Relaxed structures: Cmcm YSi(010) on I4/mcm CuAl2(110)

6 cells of YSi(010) on 5 of CuAl2(110), with [100] along [1-10]; the film is strained by +4.1% and −0.9% in the plane and −0.2% along its normal. The learned potential PET-MAD placed the film on the substrate, for up to three pairs of terminations. DFT then relaxed up to 6 Å on each side of the interface, with the rest of the substrate held and the rest of the film rigid, and the same atoms of each slab alone.

The interface (60 Al, 30 Cu, 36 Si and 36 Y atoms), relaxed in r2SCAN+rVV10:
162
Lattice="0 8.4711 0 -11.9781 4.2355 0 0 0 40.32" pbc="T T F"
Al -0.008 0.748 6.877
Al -9.588 3.498 6.875
Al -4.796 3.498 6.875
Al -0.005 3.498 6.875
Al -7.195 4.984 6.877
Al -2.404 4.984 6.877
Al -7.192 7.733 6.875
Al -2.401 7.733 6.875
Al -9.591 9.219 6.877
Al -4.8 9.219 6.877
Al -2.4 2.121 8.126
Al -9.587 6.357 8.126
Al -4.796 6.357 8.126
Al -0.004 6.357 8.126
Al -7.191 10.592 8.126
Cu -10.784 4.241 9.012
Cu -8.389 4.24 9.014
Cu -5.992 4.241 9.012
Cu -3.598 4.24 9.014
Cu -1.201 4.241 9.012
Cu -10.784 8.476 9.014
Cu -8.388 8.476 9.012
Cu -5.993 8.476 9.014
Cu -3.597 8.476 9.012
Cu -1.202 8.476 9.014
Al -4.797 2.123 9.715
Al -0.005 2.123 9.715
Al -7.192 6.359 9.715
Al -2.401 6.359 9.715
Al -9.588 10.594 9.715
Al -7.189 3.469 11.108
Al -2.398 3.469 11.108
Al -9.586 5.017 11.11
Al -4.794 5.017 11.11
Al -0.003 5.017 11.11
Al -9.585 7.705 11.108
Al -4.793 7.705 11.108
Al -0.002 7.705 11.108
Al -7.19 9.252 11.11
Al -2.399 9.252 11.11
Al -4.791 2.118 12.435
Al 0 2.118 12.435
Al -7.187 6.353 12.435
Al -2.396 6.353 12.435
Al -9.582 10.589 12.435
Cu -10.78 4.236 13.221
Cu -8.39 4.242 13.214
Cu -5.988 4.24 13.22
Cu -3.6 4.245 13.217
Cu -1.196 4.24 13.214
Cu -10.781 8.472 13.217
Cu -8.387 8.467 13.214
Cu -5.984 8.464 13.217
Cu -3.595 8.467 13.219
Cu -1.194 8.465 13.214
Al -2.394 2.121 13.981
Al -9.587 6.356 14.047
Al -7.189 10.586 13.983
Al -4.792 6.354 14.079
Al -11.974 10.587 14.051
Al -9.601 3.472 15.341
Al -4.793 3.479 15.344
Al -11.959 4.997 15.343
Al -7.181 4.997 15.325
Al -2.397 4.998 15.323
Al -11.961 7.705 15.337
Al -7.184 7.707 15.323
Al -2.4 7.708 15.323
Al -9.6 9.235 15.337
Al -4.791 9.226 15.344
Al -2.369 2.115 16.693
Al -7.216 10.586 16.698
Al -0.039 6.348 16.811
Al -9.543 6.352 16.805
Al -4.79 6.35 16.855
Cu -8.378 4.228 17.388
Cu -1.205 4.222 17.393
Cu -8.379 8.477 17.39
Cu -1.205 8.472 17.39
Cu -10.779 4.232 17.513
Cu -6.011 4.23 17.461
Cu -3.571 4.237 17.453
Cu -10.779 8.468 17.507
Cu -6.011 8.463 17.457
Cu -3.571 8.47 17.455
Al -4.794 2.114 18.011
Al -11.884 6.35 18.19
Al -9.68 10.584 18.204
Al -7.112 6.35 18.349
Al -2.464 6.349 18.353
Y -4.765 4.304 20.15
Y -4.769 8.391 20.148
Y -8.753 4.271 20.168
Y -0.777 4.277 20.169
Y -8.758 8.423 20.17
Y -0.78 8.42 20.166
Si -2.806 2.111 20.879
Si -10.843 6.345 20.869
Si -10.67 10.586 20.876
Si -6.724 10.584 20.878
Si -6.791 6.347 20.969
Si -2.747 6.348 20.972
Si -4.766 2.112 22.441
Si -0.796 2.112 22.463
Si -8.769 6.349 22.501
Si -4.767 6.348 22.498
Si -0.766 6.346 22.502
Si -8.738 10.582 22.467
Y -10.756 4.23 23.111
Y -6.762 4.223 23.121
Y -2.771 4.222 23.121
Y -10.756 8.465 23.111
Y -6.763 8.472 23.121
Y -2.772 8.472 23.122
Y -4.767 2.112 25.445
Y -0.774 2.112 25.445
Y -8.759 6.347 25.445
Y -4.767 6.347 25.445
Y -0.774 6.347 25.445
Y -8.759 10.583 25.445
Si -10.756 4.229 26.117
Si -6.763 4.229 26.117
Si -2.771 4.229 26.117
Si -10.756 8.465 26.117
Si -6.763 8.465 26.117
Si -2.771 8.465 26.117
Si -8.76 4.229 27.708
Si -4.768 4.229 27.708
Si -0.775 4.229 27.708
Si -8.76 8.465 27.708
Si -4.768 8.465 27.708
Si -0.775 8.465 27.708
Y -2.771 2.111 28.381
Y -10.756 6.347 28.381
Y -6.764 6.347 28.381
Y -2.771 6.347 28.381
Y -10.756 10.582 28.381
Y -6.764 10.582 28.381
Y -8.763 4.229 30.679
Y -4.77 4.229 30.679
Y -0.778 4.229 30.679
Y -8.763 8.464 30.679
Y -4.77 8.464 30.679
Y -0.778 8.464 30.679
Si -2.775 2.114 31.384
Si -10.761 6.349 31.384
Si -6.768 6.349 31.384
Si -2.775 6.349 31.384
Si -10.761 10.585 31.384
Si -6.768 10.585 31.384
Si -4.774 2.115 32.94
Si -0.781 2.115 32.94
Si -8.766 6.351 32.94
Si -4.774 6.351 32.94
Si -0.781 6.351 32.94
Si -8.766 10.586 32.94
Y -10.764 4.234 33.535
Y -6.771 4.234 33.535
Y -2.779 4.234 33.535
Y -10.764 8.47 33.535
Y -6.771 8.47 33.535
Y -2.779 8.47 33.535

The strained slab of Cmcm YSi(010) alone (36 Si and 36 Y atoms), relaxed in r2SCAN+rVV10:
72
Lattice="0 8.4711 0 -11.9781 4.2355 0 0 0 26.88" pbc="T T F"
Y -8.757 4.222 6.81
Y -4.764 4.222 6.81
Y -0.772 4.223 6.81
Y -8.757 8.458 6.81
Y -4.764 8.458 6.81
Y -0.772 8.458 6.81
Si -2.768 2.105 7.356
Si -10.753 6.34 7.356
Si -6.761 6.34 7.356
Si -2.768 6.34 7.356
Si -10.753 10.576 7.356
Si -6.761 10.576 7.356
Si -4.764 2.105 8.994
Si -0.772 2.104 8.994
Si -8.757 6.34 8.994
Si -4.764 6.34 8.994
Si -0.772 6.34 8.994
Si -8.757 10.576 8.994
Y -10.753 4.222 9.66
Y -6.761 4.222 9.66
Y -2.768 4.222 9.66
Y -10.753 8.458 9.66
Y -6.761 8.458 9.66
Y -2.768 8.458 9.66
Y -4.764 2.104 11.974
Y -0.771 2.104 11.974
Y -8.757 6.34 11.974
Y -4.764 6.34 11.974
Y -0.771 6.34 11.974
Y -8.757 10.575 11.974
Si -10.753 4.222 12.646
Si -6.76 4.222 12.646
Si -2.768 4.222 12.646
Si -10.753 8.457 12.646
Si -6.76 8.457 12.646
Si -2.768 8.457 12.646
Si -8.757 4.222 14.237
Si -4.765 4.222 14.237
Si -0.772 4.222 14.237
Si -8.757 8.457 14.237
Si -4.765 8.457 14.237
Si -0.772 8.457 14.237
Y -2.768 2.104 14.909
Y -10.753 6.34 14.909
Y -6.761 6.34 14.909
Y -2.768 6.34 14.909
Y -10.753 10.575 14.909
Y -6.761 10.575 14.909
Y -8.76 4.221 17.208
Y -4.767 4.221 17.208
Y -0.775 4.221 17.208
Y -8.76 8.457 17.208
Y -4.767 8.457 17.208
Y -0.775 8.457 17.208
Si -2.772 2.106 17.913
Si -10.758 6.342 17.913
Si -6.765 6.342 17.913
Si -2.772 6.342 17.913
Si -10.758 10.577 17.913
Si -6.765 10.577 17.913
Si -4.771 2.108 19.468
Si -0.778 2.108 19.468
Si -8.763 6.343 19.468
Si -4.771 6.343 19.468
Si -0.778 6.343 19.468
Si -8.763 10.579 19.468
Y -10.761 4.227 20.063
Y -6.768 4.227 20.063
Y -2.776 4.227 20.063
Y -10.761 8.462 20.063
Y -6.768 8.462 20.063
Y -2.776 8.462 20.063

The interface (60 Al, 30 Cu, 36 Si and 36 Y atoms), relaxed in r2SCAN+rVV10:
162
Lattice="0 8.4711 0 -11.9781 4.2355 0 0 0 40.32" pbc="T T F"
Al -4.795 2.121 6.952
Al -0.003 2.121 6.952
Al -7.19 6.357 6.952
Al -2.399 6.357 6.952
Al -9.586 10.592 6.952
Cu -10.781 4.237 7.391
Cu -8.384 4.236 7.388
Cu -5.989 4.237 7.391
Cu -3.593 4.236 7.388
Cu -1.198 4.237 7.391
Cu -10.78 8.471 7.388
Cu -8.385 8.473 7.391
Cu -5.988 8.471 7.388
Cu -3.594 8.473 7.391
Cu -1.197 8.471 7.388
Al -2.396 2.119 8.101
Al -9.583 6.355 8.101
Al -4.792 6.355 8.101
Al 0 6.355 8.101
Al -7.187 10.59 8.101
Al -0.001 0.754 9.493
Al -9.584 3.489 9.492
Al -4.793 3.489 9.492
Al -0.002 3.489 9.492
Al -7.188 4.99 9.493
Al -2.397 4.99 9.493
Al -7.188 7.725 9.492
Al -2.397 7.725 9.492
Al -9.584 9.226 9.493
Al -4.792 9.226 9.493
Al -2.395 2.118 10.827
Al -9.582 6.354 10.827
Al -4.791 6.354 10.827
Al 0 6.354 10.827
Al -7.186 10.589 10.827
Cu -10.78 4.236 11.579
Cu -8.385 4.236 11.579
Cu -5.989 4.236 11.579
Cu -3.593 4.236 11.579
Cu -1.198 4.236 11.579
Cu -10.78 8.471 11.579
Cu -8.385 8.471 11.579
Cu -5.989 8.471 11.579
Cu -3.593 8.471 11.579
Cu -1.198 8.471 11.579
Al -4.791 2.118 12.349
Al 0 2.118 12.349
Al -7.187 6.353 12.349
Al -2.396 6.353 12.349
Al -9.582 10.589 12.349
Al -7.193 3.459 13.7
Al -2.388 3.463 13.69
Al -9.575 5.013 13.702
Al -4.797 5.005 13.689
Al -9.572 7.706 13.711
Al -4.789 7.704 13.69
Al -11.976 9.238 13.697
Al -7.197 9.24 13.707
Al -2.394 9.25 13.689
Al -11.97 11.936 13.692
Al -4.804 2.12 15.044
Al -11.954 6.353 15.058
Al -7.187 6.354 15.106
Al -2.391 6.354 15.113
Al -9.58 10.585 15.099
Cu -10.781 4.231 15.805
Cu -8.388 4.228 15.831
Cu -5.974 4.239 15.801
Cu -3.617 4.223 15.786
Cu -1.167 4.22 15.801
Cu -10.785 8.473 15.824
Cu -5.974 8.472 15.801
Cu -3.614 8.484 15.786
Cu -1.17 8.482 15.795
Cu -8.387 8.469 15.858
Al -2.401 2.119 16.687
Al -9.642 6.345 16.823
Al -7.127 10.599 16.777
Al -4.804 6.36 16.94
Al -11.941 10.603 16.915
Al -2.401 4.952 17.751
Al -2.388 7.795 17.784
Al -9.532 3.574 17.949
Al -7.223 4.954 17.862
Al -7.184 7.818 17.904
Al -9.53 9.154 17.944
Al -0.065 0.647 18.032
Al -4.734 9.137 18.047
Al -0.071 3.643 18.085
Al -4.748 3.705 18.127
Y -2.483 2.104 19.889
Y -10.384 6.331 20.042
Y -6.585 10.581 19.985
Y -6.326 6.331 20.209
Y -2.546 6.325 20.248
Y -10.66 10.574 20.175
Si -8.5 4.208 20.718
Si -8.492 8.465 20.689
Si -4.497 4.147 20.848
Si -0.507 4.159 20.817
Si -4.496 8.526 20.82
Si -0.517 8.51 20.803
Si -10.496 4.232 22.363
Si -6.491 4.192 22.374
Si -2.505 4.168 22.387
Si -10.494 8.437 22.358
Si -6.489 8.483 22.359
Si -2.507 8.5 22.377
Y -4.51 2.096 23.028
Y -0.492 2.099 23.02
Y -8.474 6.342 22.991
Y -0.522 6.332 23.042
Y -8.514 10.565 22.988
Y -4.494 6.34 23.057
Y -10.49 4.217 25.331
Y -6.497 4.217 25.331
Y -2.505 4.217 25.331
Y -10.49 8.453 25.331
Y -6.497 8.453 25.331
Y -2.505 8.453 25.331
Si -4.501 2.099 26.003
Si -0.509 2.099 26.003
Si -8.494 6.335 26.003
Si -4.501 6.335 26.003
Si -0.509 6.335 26.003
Si -8.494 10.57 26.003
Si -2.505 2.099 27.594
Si -10.491 6.335 27.594
Si -6.498 6.335 27.594
Si -2.505 6.335 27.594
Si -10.491 10.57 27.594
Si -6.498 10.57 27.594
Y -8.494 4.217 28.267
Y -4.501 4.217 28.267
Y -0.509 4.217 28.267
Y -8.494 8.452 28.267
Y -4.501 8.452 28.267
Y -0.509 8.452 28.267
Y -2.508 2.099 30.565
Y -10.494 6.334 30.565
Y -6.501 6.334 30.565
Y -2.508 6.334 30.565
Y -10.494 10.57 30.565
Y -6.501 10.57 30.565
Si -8.499 4.219 31.27
Si -4.506 4.219 31.27
Si -0.513 4.219 31.27
Si -8.499 8.455 31.27
Si -4.506 8.455 31.27
Si -0.513 8.455 31.27
Si -10.497 4.221 32.826
Si -6.504 4.221 32.826
Si -2.511 4.221 32.826
Si -10.497 8.456 32.826
Si -6.504 8.456 32.826
Si -2.511 8.456 32.826
Y -4.509 2.104 33.42
Y -0.516 2.104 33.42
Y -8.502 6.34 33.42
Y -4.509 6.34 33.42
Y -0.516 6.34 33.42
Y -8.502 10.575 33.42
